Relaxed structures: amorphous Ge47Te43S10

A learned potential made each cell by melting and quenching, and DFT then relaxed it at 0 K.

A cell of the glass, with its volume free (47 Ge, 10 S and 43 Te atoms), relaxed in r2SCAN+rVV10:
100
Lattice="14.2917 0 0 0 14.2917 0 0 0 14.2917" pbc="T T T"
S 9.032 13.311 0.021
Te 6.755 2.323 0.267
Ge 5.456 0.042 0.361
Ge 9.012 1.143 0.719
Ge 7.053 12.407 0.653
Te 0.518 1.929 0.837
Te 3.892 3.911 0.875
Ge 6.372 6.624 0.872
Ge 13.313 12.498 0.971
Ge 12.531 0.576 1.075
Te 11.276 10.82 1.192
Ge 14.15 4.473 1.354
Te 8.263 8.574 1.507
Te 4.453 8.456 1.929
Ge 2.079 10.891 1.941
Te 0.558 8.55 2.201
Te 3.61 14.245 2.308
Te 10.233 5.627 2.367
Ge 2.1 4.887 2.468
Ge 12.19 8.789 2.848
Ge 4.552 2.546 3.143
Ge 12.496 4.499 3.192
Te 9.077 1.394 3.277
Ge 6.605 9.343 3.302
Te 0.294 12.468 3.348
Ge 11.528 0.483 3.399
Te 7.133 12.009 3.355
Ge 3.633 6.533 3.634
Te 6.111 5.488 3.838
Ge 1.233 1.372 3.92
S 2.475 3.399 4.2
Ge 12.769 10.771 4.314
Ge 4.824 13.154 4.482
Te 12.853 2.316 4.842
Te 13.585 6.244 4.834
Te 10.907 12.636 4.814
Te 3.439 11.028 5.127
Ge 6.738 7.667 5.185
S 10.092 9.115 5.503
Te 9.969 4.914 5.866
Ge 5.124 0.997 6.041
Te 2.818 7.17 6.014
Ge 8.961 7.322 6.195
Te 2.385 0.703 6.427
Ge 1.281 12.474 6.429
Te 8.23 1.88 6.524
Te 13.754 9.821 6.599
Ge 6.226 11.122 6.706
Ge 12.656 5.005 7.024
Ge 5.232 7.335 7.096
Te 12.985 14.252 7.119
Te 4.498 3.454 7.708
Ge 10.207 9.773 7.736
Ge 12.108 11.565 7.813
Te 0.819 3.896 7.96
S 8.35 11.145 7.959
Ge 8.644 4.024 8.059
Ge 6.331 5.231 8.136
Te 5.512 13.466 8.142
S 12.524 6.705 8.54
Ge 1.712 9.552 8.524
Ge 7.809 0.436 8.637
Te 5.048 9.528 8.617
Ge 13.735 1.826 8.829
Te 8.87 7.497 8.804
Te 1.736 12.126 9.103
S 9.693 13.647 9.133
Te 11.279 2.854 9.253
Ge 0.139 6.117 9.754
S 3.577 6.66 9.819
Ge 7.609 9.942 9.885
Ge 12.989 11.309 10.118
Ge 4.563 2.042 10.206
Ge 5.579 5.754 10.472
Ge 10.941 5.311 10.568
Te 0.077 9.014 10.649
Te 7.299 1.946 10.682
Ge 10.204 0.783 10.871
Te 0.609 1.011 10.987
Ge 2.474 5.186 11.271
Te 10.604 10.995 11.437
Te 6.884 12.223 11.366
Te 12.716 13.596 11.541
S 4.602 3.991 11.645
Ge 4.161 11.943 11.553
Te 13.31 4.543 11.759
Ge 3.905 8.709 11.82
Te 6.469 7.647 12.167
Te 3.814 0.139 12.657
Te 9.291 4.555 12.727
S 10.243 7.932 13.132
Ge 11.951 9.478 13.172
Ge 6.663 10.374 13.422
Te 2.728 6.873 13.503
S 4.312 10.565 13.564
Ge 0.286 8.491 13.662
Te 0.976 11.735 13.77
Te 11.091 2.25 13.908
Ge 13.436 6.112 13.874
Ge 10.949 6.036 14.154

A cell of the glass, with its volume free (47 Ge, 10 S and 43 Te atoms), relaxed in r2SCAN+rVV10:
100
Lattice="14.1799 0 0 0 14.1799 0 0 0 14.1799" pbc="T T T"
Te 8.833 0.378 0.413
Te 7.308 6.885 0.371
Ge 6.793 11.134 0.421
Ge 6.397 13.566 0.383
Te 5.07 2.795 0.686
Te 3.116 6.359 0.778
Te 4.534 9.894 0.811
Te 2.645 13.299 0.871
S 1.297 2.949 0.972
S 12.791 12.836 1.142
S 13.347 6.103 1.386
Te 10.488 9.815 1.423
Te 0.509 9.612 1.482
Te 11.305 2.7 1.573
Ge 4.918 0.524 2.173
Ge 3.104 3.864 2.334
Ge 5.106 7.686 2.387
Ge 8.324 10.972 2.404
Ge 0.964 0.578 2.636
Ge 8.463 4.321 2.744
Ge 12.048 4.897 2.831
Ge 0.809 7.223 2.846
Ge 2.615 11.319 2.768
Ge 12.831 11.238 2.897
Te 10.06 6.498 3.241
S 7.003 1.202 3.397
Te 7.5 8.912 3.8
Ge 10.974 1.624 3.935
S 3.391 8.239 4.012
Te 10.611 13.255 3.976
Te 3.177 1.497 4.121
Te 6.025 4.947 4.075
Ge 7.79 13.225 4.102
Te 0.685 12.602 4.342
Te 4.905 12.322 4.355
Te 13.326 1.717 5.055
Ge 13.189 4.333 5.065
Te 9.271 3.249 5.236
Te 1.599 4.638 5.243
Te 13.348 7.705 5.241
Ge 6.62 2.569 5.301
Ge 6.252 10.408 5.56
Ge 4.33 8.953 5.925
Ge 1.705 7.207 6.162
Ge 6.91 6.637 6.256
Ge 13.328 10.285 6.359
Te 10.552 10.379 6.633
Te 2.302 10.408 6.783
Te 7.991 13.76 6.807
Ge 5.633 0.831 7.033
S 4.74 7.111 7.155
Ge 10.888 13.054 7.23
Ge 1.709 2.243 7.319
Ge 3.697 13.192 7.345
Ge 12.251 4.361 7.443
Te 10.714 6.551 7.545
Ge 7.467 11.104 7.677
S 3.664 3.456 7.849
Te 13.597 13.638 7.837
S 10.86 2.615 7.985
Te 7.126 4.623 7.989
S 13.47 9.757 8.739
Te 1.463 6.746 8.935
Te 7.942 8.43 9.07
Ge 10.615 8.938 9.09
Ge 1.51 9.406 9.108
Te 5.224 11.73 9.076
Ge 12.391 1.488 9.229
Te 14.168 3.497 9.197
Ge 4.075 5.835 9.306
Te 6.489 1.689 9.407
Te 2.376 0.366 9.49
Ge 8.938 5.823 9.582
Ge 3.957 2.377 9.833
Te 10.546 12.463 10.033
Ge 13.318 12.018 10.144
Ge 7.087 13.366 10.609
Ge 12.257 5.788 10.937
Te 2.12 10.801 11.231
Ge 11.238 0.57 11.302
Te 4.732 7.733 11.415
Te 2.935 4.061 11.584
Te 0.164 7.386 11.976
Ge 7.567 8.101 11.982
Ge 8.75 1.143 12.05
Te 8.212 3.785 12.063
Te 13.73 0.082 12.174
Te 10.473 7.423 12.287
Te 7.899 10.761 12.285
Te 5.131 13.947 12.342
S 12.523 10.636 12.567
Te 12.371 3.769 12.685
Ge 2.689 8.615 13.015
Ge 5.172 5.562 13.204
Ge 2.787 1.929 13.558
Ge 0.109 12.009 13.613
Ge 12.658 8.614 13.729
Ge 0.475 4.877 13.769
Ge 10.92 11.96 13.901
Ge 9.523 5.258 13.972

A cell of the glass, with its volume free (47 Ge, 10 S and 43 Te atoms), relaxed in r2SCAN+rVV10:
100
Lattice="14.392 0 0 0 14.392 0 0 0 14.392" pbc="T T T"
Te 3.069 8.871 0.053
Ge 12.694 5.3 0.151
Te 0.063 3.186 0.326
Te 10.173 7.479 0.54
Ge 7.431 9.502 0.695
S 12.081 14.29 0.651
Te 10.598 3.737 0.851
Ge 7.252 13.195 0.869
Te 2.927 5.103 1.193
Ge 12.148 8.953 1.344
Te 2.482 13.665 1.309
Te 14.123 7.254 1.353
Ge 5.083 3.415 1.722
Ge 4.637 7.195 1.754
Te 8.923 1.356 2.226
Te 9.487 11.566 2.248
Ge 0.214 12.345 2.165
Ge 4.388 11.24 2.408
S 0.976 10.129 2.747
S 6.177 9.484 2.868
Te 6.815 5.101 3.06
Ge 10.922 14.084 3.332
Ge 11.169 9.922 3.464
Te 5.782 13.403 3.5
Ge 3.307 14.333 3.672
Te 13.35 1.256 3.848
Te 3.555 2.591 3.865
Ge 7.869 10.381 4.121
Ge 0.768 5.889 4.432
Te 2.99 7.589 4.366
Te 11.235 5.075 4.473
Te 9.452 8.261 4.557
Ge 7.971 1.636 4.677
Ge 0.165 10.031 4.805
Te 12.43 11.549 5.092
Ge 12.922 3.23 5.396
Te 13.355 7.79 5.433
Ge 1.716 13.321 5.364
Ge 9.452 3.539 5.627
Ge 6.147 4.812 5.552
Ge 5.566 2.366 5.661
Te 9.25 13.931 5.766
Ge 4.834 6.896 6.079
Te 3.779 11.673 6.075
Ge 7.288 12.019 6.083
S 6.024 8.745 6.402
Te 0.591 4.296 6.616
Ge 1.836 10.1 6.604
S 8.067 4.996 6.759
S 1.853 0.556 7.014
Ge 3.933 1.232 7.275
Te 11.271 2.45 7.326
Ge 8.176 8.137 7.364
S 3.568 6.399 7.876
Te 9.094 10.693 7.895
Ge 12.76 8.914 8.044
Te 7.347 1.721 8.194
Ge 2.444 8.3 8.232
Te 0.131 11.333 8.276
Te 5.608 13.909 8.307
Te 10.737 6.688 8.608
Te 3.613 3.142 9.11
Ge 12.137 4.369 9.166
Ge 6.309 4.006 9.273
Te 0.259 7.363 9.419
Te 3.837 9.81 9.813
Te 7.009 7.862 9.952
Ge 7.287 10.61 9.998
Te 14.389 2.337 10.468
Ge 1.536 10.85 10.491
Ge 9.103 6.224 10.683
Te 10.196 3.306 10.808
Te 2.19 13.324 11.042
Te 8.229 14.15 11.025
Te 12.318 13.536 11.2
Ge 4.56 1.804 11.254
Te 3.636 6.194 11.467
Ge 12.141 1.789 11.627
S 6.378 3.253 11.597
Te 12.239 9.492 11.571
Ge 0.475 8.822 11.708
Ge 5.406 13.714 11.657
Te 8.787 10.266 12.229
Ge 1.236 3.973 12.311
S 12.702 5.824 12.308
Ge 10.868 7.204 12.341
Ge 5.021 8.372 12.475
Ge 7.978 1.884 12.823
Ge 0.275 14.052 12.771
S 3.163 2.601 12.922
Ge 8.671 12.713 13.185
Ge 1.58 6.967 13.26
Ge 4.614 4.615 13.453
Ge 11.112 12.882 13.482
Ge 12.285 10.721 13.927
Te 0.371 11.499 13.923
Te 5.79 0.72 14.098
Ge 12.184 1.975 14.119
Te 6.675 6.93 14.13
Te 5.501 11.325 14.246

A cell of the glass, with its volume free (47 Ge, 10 S and 43 Te atoms), relaxed in r2SCAN+rVV10:
100
Lattice="14.2059 0 0 0 14.2059 0 0 0 14.2059" pbc="T T T"
Ge 12.573 4.961 0.057
Te 5.575 12.79 0.054
Ge 1.65 3.444 0.152
Te 5.048 9.211 0.285
Te 10.197 3.381 0.68
Te 7.498 5.709 0.782
Te 12.132 7.382 1.164
Te 2.968 6.286 1.395
Te 12.908 11.573 1.421
Ge 4.567 2.129 1.734
Te 2.448 0.61 1.892
Te 7.194 1.9 1.871
Ge 11.72 1.868 2.318
Te 13.889 3.609 2.299
Te 8.691 8.796 2.432
Ge 8.413 11.571 2.737
Ge 11.272 13.362 2.76
Te 2.521 11.634 2.946
Ge 11.713 9.702 3.026
Ge 5.759 8.764 3.108
Ge 4.791 13.07 3.203
Ge 13.935 6.167 3.436
S 4.149 3.31 3.701
Ge 8.289 0.267 3.768
Ge 3.741 5.619 3.784
Te 13.532 0.068 4.1
Te 3.087 9.168 4.115
Ge 1.922 2.47 4.409
Te 11.337 5.949 4.419
Te 6.355 11.066 4.444
Te 10.121 2.219 4.507
Te 7.361 4.929 4.53
Te 10.322 11.593 4.688
Te 13.655 8.986 4.786
Ge 5.613 6.919 4.94
Te 1.643 5.217 5.336
Ge 1.238 13.136 5.729
Ge 4.502 13.971 5.748
Te 7.05 0.776 6.219
Ge 11.942 0.845 6.19
Ge 11.289 8.528 6.26
S 3.449 1.762 6.417
Ge 14.183 11.073 6.384
Ge 3.779 10.029 6.709
Ge 11.855 4.953 6.755
Ge 7.807 5.34 7.024
Ge 9.256 13.378 6.965
Te 13.473 2.958 7.098
Te 8.187 7.924 7.271
S 1.483 9.821 7.601
Te 4.34 7.5 7.666
S 3.886 12.921 7.687
Te 11.931 11.038 7.811
Te 7.772 11.296 7.906
Te 9.767 3.916 7.958
Ge 1.7 6.819 8.149
Te 0.256 14.053 8.123
Ge 2.764 0.619 8.333
Te 5.726 4.191 8.289
Te 12.468 7.062 8.261
Ge 7.464 1.999 9.195
Te 10.25 0.548 9.351
Te 2.262 4.506 9.538
Ge 9.68 7.068 9.452
Ge 1.092 10.262 9.918
Ge 12.512 9.763 10.166
S 1.202 7.908 10.321
Ge 8.764 11.024 10.251
Te 5.825 0.09 10.417
Ge 3.561 1.554 10.606
S 10.127 9.22 10.603
Te 3.675 10.678 10.658
Ge 14.075 4.796 10.825
Ge 6.062 4.965 10.826
Ge 11.301 2.869 10.852
S 13.689 2.419 10.978
Te 7.173 7.352 11.054
Ge 10.056 12.93 11.155
S 6.882 10.824 11.411
Te 7.986 3.32 11.621
Te 12.449 12.033 11.73
Te 1.895 13.838 11.712
Ge 2.937 8.254 11.846
Ge 3.777 5.442 11.918
Te 11.06 5.657 11.88
Ge 6.622 1.123 12.901
Ge 0.476 1.597 12.945
Ge 13.145 8.196 12.919
Ge 11.051 1.639 13.083
S 0.612 5.199 13.051
Ge 8.864 6.952 13.108
Ge 3.11 11.75 13.185
Te 4.298 2.964 13.359
Te 9.217 13.913 13.44
Ge 11.718 10.218 13.633
Te 1.189 9.394 13.702
Ge 7.13 10.681 13.655
S 12.893 0.616 13.969
Ge 5.174 6.533 13.977
Ge 9.273 9.316 14.111

A cell of the glass, with its volume free (47 Ge, 10 S and 43 Te atoms), relaxed in r2SCAN+rVV10:
100
Lattice="14.1904 0 0 0 14.1904 0 0 0 14.1904" pbc="T T T"
Te 4.83 3.953 0.271
Ge 12.752 0.942 0.437
Te 4.208 8.124 0.442
Te 0.807 11.468 0.476
Ge 9.244 2.778 0.572
Ge 3.227 12.7 0.67
Te 1.138 3.916 1.229
Te 14.097 7.524 1.432
Te 11.26 4.638 1.468
Te 5.589 0.278 1.594
Te 11.506 13.153 1.586
S 10.721 9.596 1.871
Ge 2.728 1.901 2.147
Ge 9.627 0.686 2.176
Te 7.215 10.921 2.206
Ge 13.229 2.525 2.481
S 8.218 6.764 2.505
Ge 3.998 6.437 2.58
Ge 1.951 9.99 2.573
Ge 7.657 13.451 2.919
Ge 12.446 8.812 3.009
Te 7.043 3.128 3.254
Te 0.665 0.527 3.354
Ge 1.407 5.485 3.499
Ge 9.895 5.636 3.477
Ge 6.366 5.785 3.494
Ge 9.271 9.905 3.679
Te 3.252 12.26 3.653
Te 10.781 1.518 4.442
Te 3.906 8.426 4.366
Te 14.178 10.108 4.457
Ge 5.601 10.968 4.573
Ge 9.16 3.556 4.706
Te 13.482 4.073 4.692
S 10.228 11.75 4.677
Te 3.381 4.104 4.919
Te 11.505 7.194 4.904
Ge 5.394 1.612 5.328
Ge 13.411 12.697 5.442
Te 7.009 13.516 5.461
S 6.838 6.037 5.696
Ge 1.029 2.228 5.767
Ge 9.098 8.328 5.854
Ge 1.823 12.527 5.988
Ge 10.476 10.425 6.5
Ge 5.088 7.223 6.689
Te 0.895 7.189 6.852
Ge 8.317 3.442 7.052
Te 6.464 9.526 7.105
S 2.616 10.624 7.08
Te 3.343 0.126 7.178
Ge 2.915 5.406 7.2
S 6.199 2.775 7.258
Te 13.342 0.776 7.397
S 11.585 4.489 7.552
Te 12.807 11.063 7.611
Te 9.54 1.254 8.031
Te 0.955 3.749 8.233
Te 9.091 11.561 8.505
Ge 9.56 5.136 8.556
Ge 1.162 9.374 8.585
Ge 13.447 5.812 8.764
Te 10.087 7.764 8.756
Ge 11.865 2.497 8.942
Ge 3.781 11.644 8.933
Ge 1.417 0.859 9.286
Ge 4.189 4.602 9.295
Te 6.425 5.997 9.295
Ge 7.804 9.258 9.455
Te 6.678 13.359 9.801
Te 3.57 8.99 10
Ge 11.153 10.807 10.087
Ge 8.066 1.413 10.33
Te 4.062 2.03 10.319
Te 1.483 12.418 10.42
Te 10.046 4.239 10.962
Te 2.595 5.617 11.258
Te 0.104 2.124 11.431
Te 11.929 13.075 11.427
Ge 6.458 7.526 11.479
Te 13.429 9.33 11.55
Ge 4.8 13.784 11.605
Ge 10.804 7.822 11.799
Ge 9.772 0.377 11.994
Ge 2.175 10.298 12.175
Te 9.482 10.117 12.325
Ge 2.552 3.012 12.374
Te 13.337 5.412 12.506
Te 8.658 6.098 12.586
Te 6.818 2.983 12.661
Ge 4.737 6.197 12.917
Ge 0.764 7.535 12.921
Te 4.68 11.415 12.86
Ge 0.464 14.144 13.031
Ge 6.466 0.391 13.308
S 11.013 1.959 13.297
Ge 11.936 11.008 13.368
S 8.491 13.566 13.595
S 2.596 0.672 14.077
Ge 11.834 6.884 14.11

A cell of the glass, with its volume free (47 Ge, 10 S and 43 Te atoms), relaxed in r2SCAN+rVV10:
100
Lattice="14.3111 0 0 0 14.3111 0 0 0 14.3111" pbc="T T T"
Ge 13.843 9.276 0.087
Te 2.167 3.719 0.442
Te 8.472 3.96 0.596
Ge 12.254 5.799 0.649
Te 9.968 14.112 0.554
Te 2.037 9.747 0.842
Te 4.187 13.123 0.966
S 0.144 13.272 1.083
Ge 7.707 1.435 1.279
Ge 10.52 7.519 1.273
Ge 1.594 6.236 1.445
S 6.856 7.572 1.367
Ge 6.124 5.191 1.548
Ge 5.338 10.572 1.553
Ge 14.221 2.699 1.661
Ge 12.206 0.859 2.107
Te 12.385 9.186 2.223
S 7.35 11.258 2.436
Te 5.249 2.279 2.837
Te 13.751 5.178 2.794
Ge 8.608 7.959 3.003
Ge 10.562 11.621 3.206
Ge 0.683 12.734 3.17
Te 3.591 6.094 3.32
Ge 1.608 10.436 3.374
Ge 4.798 14.054 3.423
Ge 8.709 1.846 3.69
Te 1.287 2.324 3.951
Te 8.284 5.53 4.03
Te 11.249 2.653 4.088
Te 12.658 13.294 4.22
Ge 2.375 14.255 4.174
Ge 6.773 12.433 4.294
Te 0.621 8.286 4.55
Te 3.861 10.476 4.645
Te 9.146 13.7 4.654
Ge 5.365 4.313 5.171
S 10.938 10.419 5.194
Ge 3.208 7.878 5.443
Ge 7.262 2.66 5.638
Ge 9.231 9.059 5.833
Ge 13.072 1.423 5.903
Te 11.642 6.262 5.935
S 3.557 3.11 6.228
Ge 7.51 10.918 6.253
Ge 9.027 6.377 6.477
Te 6.151 0.45 6.606
Te 1.958 13.944 6.69
Ge 14.058 9.211 7.037
Te 0.959 5.598 7.079
S 13.768 11.451 7.093
Te 5.472 6.113 7.348
Te 8.95 3.456 7.543
Ge 13.56 3.498 7.546
S 5.882 10.069 7.59
Ge 3.842 1.344 7.716
Ge 4.457 12.081 7.722
S 8.429 12.318 7.853
Te 11.544 0.578 8.118
Ge 12.284 7.654 8.097
Ge 3.323 4.476 8.228
Te 2.028 8.666 8.347
Te 9.943 9.029 8.548
Ge 10.753 11.721 8.814
Ge 7.024 4.571 8.927
Te 1.043 2.186 9.148
Ge 0.339 11.981 9.115
Ge 7.248 0.646 9.196
Ge 2.674 11.042 9.247
Ge 13.728 0.072 9.411
Ge 0.135 6.499 9.612
Ge 7.272 11.07 9.565
Te 12.366 4.463 9.794
Te 5.446 2.737 10
Te 5.451 13.086 10.167
Te 5.099 8.129 10.31
Te 13.117 10.287 10.489
Te 8.516 5.767 10.748
Te 2.419 5.451 11.024
Te 9.505 2.164 11.134
Te 9.526 12.006 11.344
S 2.699 10.832 11.496
Ge 13.373 3.192 11.914
Te 13.089 0.462 12.017
Te 2.728 0.864 11.957
Ge 6.438 6.714 11.991
Ge 10.374 0.014 12.248
Ge 1.562 3.263 12.172
Ge 7.253 3.09 12.436
Ge 3.932 9.13 12.485
Te 13.185 11.428 12.993
S 6.585 0.954 13.244
Te 13.822 6.965 13.16
Te 9.982 8.384 13.173
Te 6.278 10.618 13.234
Te 4.901 5.127 13.425
Te 11.379 3.721 13.625
Ge 7.428 8.305 13.59
Ge 1.739 12.373 13.874
Ge 4.45 1.413 14.115
